Relaxed surfaces of Hf2Sb3Te (Pnnm)

Miller indices refer to the conventional cell with roughly a = 15.4 Å, b = 9.9 Å, c = 3.9 Å. A slab's termination, or an adsorbate's site, needn't be the most stable one. Unless it was free, the lattice is the bulk crystal's, which may come from another functional.

A (110) slab (16 Hf, 24 Sb and 8 Te atoms), relaxed in r2SCAN+rVV10:
48
Lattice="3.8791 0 0 0 18.3348 0 0 0 31.2934" pbc="T T F"
Sb 0 14.837 7.62
Te 0 7.465 7.7
Sb 1.94 16.942 7.782
Sb 1.94 3.786 8.585
Te 1.94 11.771 8.878
Hf 0 9.741 9.377
Hf 1.94 0.613 9.967
Hf 1.94 14.885 10.02
Hf 0 5.709 10.079
Sb 0 2.733 10.532
Sb 1.94 7.902 10.641
Sb 0 16.987 10.83
Sb 0 10.634 12.135
Sb 0 14.061 12.197
Sb 1.94 5.202 12.378
Hf 0 7.477 12.838
Te 1.94 1.059 12.916
Hf 1.94 16.339 12.963
Hf 0 3.236 13.606
Hf 1.94 12.283 13.634
Sb 1.94 9.341 14.17
Sb 0 16.881 15.185
Te 0 6.299 15.49
Sb 1.94 14.663 15.462
Sb 1.94 3.671 15.831
Te 0 12.036 15.803
Sb 0 1.454 16.108
Sb 1.94 8.994 17.123
Hf 1.94 6.052 17.659
Hf 0 15.099 17.688
Hf 1.94 1.996 18.33
Te 1.94 17.276 18.378
Hf 0 10.858 18.455
Sb 1.94 13.133 18.916
Sb 0 4.274 19.097
Sb 0 7.7 19.158
Sb 0 1.348 20.463
Sb 1.94 10.432 20.652
Sb 0 15.602 20.761
Hf 0 12.626 21.214
Hf 1.94 3.45 21.274
Hf 1.94 17.721 21.326
Hf 0 8.594 21.916
Te 1.94 6.564 22.415
Sb 1.94 14.549 22.708
Sb 1.94 1.392 23.511
Te 0 10.869 23.593
Sb 0 3.498 23.673

A (110) slab (16 Hf, 24 Sb and 8 Te atoms), relaxed in r2SCAN+rVV10:
48
Lattice="3.8791 0 0 0 18.3348 0 0 0 31.672" pbc="T T F"
Sb 1.94 16.575 7.602
Te 0 0.798 7.658
Sb 0 14.468 7.935
Sb 1.94 3.803 8.997
Te 1.94 11.669 8.994
Hf 1.94 0.648 9.795
Hf 0 9.826 9.837
Hf 1.94 14.963 10.178
Sb 1.94 7.74 10.424
Hf 0 5.494 10.595
Sb 0 2.634 10.932
Sb 0 17.086 10.914
Sb 0 10.768 12.376
Sb 0 14.176 12.409
Sb 1.94 5.332 12.769
Hf 0 7.643 12.93
Hf 1.94 16.495 13.048
Te 1.94 1.197 13.098
Hf 1.94 12.345 13.863
Hf 0 3.32 13.961
Sb 1.94 9.416 14.402
Sb 0 16.944 15.294
Sb 1.94 14.748 15.505
Te 0 6.196 15.569
Te 0 12.138 16.103
Sb 1.94 3.587 16.167
Sb 0 1.391 16.378
Sb 1.94 8.919 17.27
Hf 0 15.015 17.711
Hf 1.94 5.99 17.809
Hf 1.94 1.84 18.624
Te 1.94 17.138 18.574
Hf 0 10.691 18.742
Sb 1.94 13.003 18.903
Sb 0 4.158 19.263
Sb 0 7.567 19.296
Sb 0 15.7 20.74
Sb 0 1.249 20.758
Hf 0 12.841 21.077
Sb 1.94 10.595 21.248
Hf 1.94 3.372 21.494
Hf 0 8.509 21.835
Hf 1.94 17.687 21.877
Te 1.94 6.666 22.678
Sb 1.94 14.532 22.675
Sb 0 3.867 23.737
Te 0 17.537 24.014
Sb 1.94 1.76 24.07

A (310) slab (24 Hf, 36 Sb and 12 Te atoms), relaxed in r2SCAN+rVV10:
72
Lattice="3.8791 0 0 0 33.0438 0 0 0 29.2877" pbc="T T F"
Sb 0 26.888 7.423
Sb 1.94 12.743 8.489
Sb 0 16.093 8.489
Sb 0 29.51 8.518
Sb 1.94 8.424 8.909
Te 0 4.985 9.069
Sb 1.94 21.118 9.172
Te 1.94 32.735 9.225
Hf 1.94 18.142 9.282
Hf 0 1.72 9.529
Hf 1.94 27.1 9.509
Hf 0 10.753 9.565
Te 1.94 24.361 10.277
Hf 0 13.684 10.622
Hf 1.94 29.978 10.822
Sb 1.94 3.256 10.967
Sb 1.94 15.882 10.97
Hf 1.94 6.124 11.098
Sb 0 8.379 11.145
Te 0 19.123 11.123
Hf 0 22.308 11.085
Sb 1.94 11.618 11.574
Sb 0 27.813 11.576
Sb 0 1.335 12.336
Sb 0 31.499 12.566
Sb 0 5.082 13.19
Sb 1.94 21.462 13.171
Sb 0 24.541 13.214
Hf 0 10.542 13.568
Te 0 13.873 13.65
Hf 1.94 26.788 13.6
Sb 1.94 17.079 13.723
Te 1.94 8.314 13.804
Sb 1.94 29.743 13.921
Hf 1.94 2.85 13.971
Hf 0 19.345 14.005
Hf 1.94 5.727 15.316
Hf 0 22.275 15.282
Sb 1.94 11.878 15.367
Te 1.94 0.262 15.483
Sb 1.94 24.542 15.565
Te 0 27.748 15.638
Hf 1.94 14.832 15.688
Hf 0 31.078 15.72
Sb 0 3.494 16.098
Sb 0 17.079 16.074
Sb 1.94 20.158 16.117
Sb 0 10.121 16.722
Sb 0 7.242 16.952
Sb 0 13.808 17.711
Sb 1.94 30.002 17.714
Sb 0 0.197 18.143
Hf 1.94 2.452 18.189
Hf 0 19.313 18.203
Te 0 22.497 18.165
Sb 1.94 5.321 18.32
Sb 1.94 25.738 18.317
Hf 1.94 11.643 18.466
Hf 0 27.936 18.666
Te 1.94 17.259 19.011
Hf 0 30.867 19.722
Hf 0 6.857 19.758
Hf 1.94 14.52 19.779
Hf 1.94 23.479 20.006
Te 1.94 8.886 20.063
Sb 1.94 20.502 20.116
Te 0 3.592 20.218
Sb 1.94 0.152 20.379
Sb 0 12.111 20.77
Sb 0 25.527 20.798
Sb 1.94 28.877 20.799
Sb 0 14.732 21.864

A (010) slab (16 Hf, 24 Sb and 8 Te atoms), relaxed in r2SCAN+rVV10:
48
Lattice="3.8791 0 0 0 15.5466 0 0 0 34.1782" pbc="T T F"
Sb 1.94 6.351 7.296
Hf 0 4.432 8.165
Sb 0 0.921 8.325
Hf 0 7.555 9.09
Te 1.94 13.02 9.064
Sb 1.94 2.807 9.57
Sb 0 10.691 9.672
Hf 1.94 0.012 10.567
Te 0 5.371 10.843
Sb 1.94 8.7 10.954
Hf 1.94 11.573 11.902
Sb 0 13.879 12.068
Sb 0 1.589 12.339
Hf 1.94 3.878 12.536
Sb 1.94 6.872 13.395
Te 0 10.186 13.728
Hf 1.94 15.431 13.817
Sb 0 4.897 14.526
Sb 1.94 12.609 14.79
Te 1.94 2.433 15.441
Hf 0 7.744 15.494
Sb 0 14.6 15.942
Hf 0 11.722 16.881
Sb 1.94 9.416 16.963
Sb 1.94 6.131 17.215
Hf 0 3.824 17.297
Sb 0 0.947 18.236
Hf 0 7.803 18.684
Te 1.94 13.114 18.737
Sb 1.94 2.938 19.388
Sb 0 10.649 19.653
Hf 1.94 0.115 20.361
Te 0 5.36 20.45
Sb 1.94 8.674 20.783
Hf 1.94 11.669 21.642
Sb 0 13.957 21.84
Sb 0 1.667 22.11
Hf 1.94 3.974 22.276
Sb 1.94 6.847 23.224
Te 0 10.176 23.335
Hf 1.94 15.534 23.611
Sb 0 4.856 24.506
Sb 1.94 12.74 24.609
Te 1.94 2.527 25.114
Hf 0 7.991 25.089
Sb 0 14.625 25.853
Hf 0 11.114 26.014
Sb 1.94 9.196 26.883

A (210) slab (16 Hf, 24 Sb and 8 Te atoms), relaxed in r2SCAN+rVV10 with the first 22 atoms held:
48
Lattice="3.8791 0 0 0 24.891 0 0 0 28.5062" pbc="T T F"
Hf 0 23.449 11.642
Sb 1.94 21.236 12.063
Sb 1.94 0.75 12.3
Sb 0 14.629 12.543
Hf 1.94 12.306 12.684
Te 0 3.869 12.854
Hf 0 7.171 13.571
Te 1.94 9.464 13.639
Te 1.94 17.547 13.84
Hf 0 19.84 13.909
Te 0 23.142 14.625
Hf 1.94 14.705 14.796
Sb 0 12.382 14.936
Sb 1.94 1.37 15.179
Sb 1.94 5.775 15.416
Hf 0 3.561 15.837
Sb 1.94 20.858 15.907
Sb 0 8.715 16.149
Hf 1.94 10.889 16.703
Sb 0 15.828 16.789
Sb 0 18.773 16.761
Hf 1.94 23.713 16.846
Te 1.94 0.132 5.768
Hf 0 24.577 7.657
Te 0 15.319 8.774
Sb 1.94 18.66 9.002
Sb 0 2.018 9.165
Sb 1.94 22.99 9.249
Sb 1.94 12.963 9.611
Hf 0 20.8 9.938
Sb 0 8.102 10.626
Sb 0 11.143 10.822
Hf 1.94 15.975 10.828
Hf 1.94 3.199 10.853
Sb 0 18.21 11.228
Sb 1.94 6.181 11.459
Sb 0 0.878 17.535
Hf 0 6.145 17.576
Sb 1.94 13.966 17.906
Sb 1.94 8.3 18.416
Sb 1.94 4.108 18.501
Sb 0 22.479 18.552
Te 0 11.577 18.73
Hf 1.94 20.225 18.819
Hf 0 2.334 19.802
Hf 1.94 22.572 20.595
Te 1.94 0.749 21.22
Sb 0 20.436 21.175
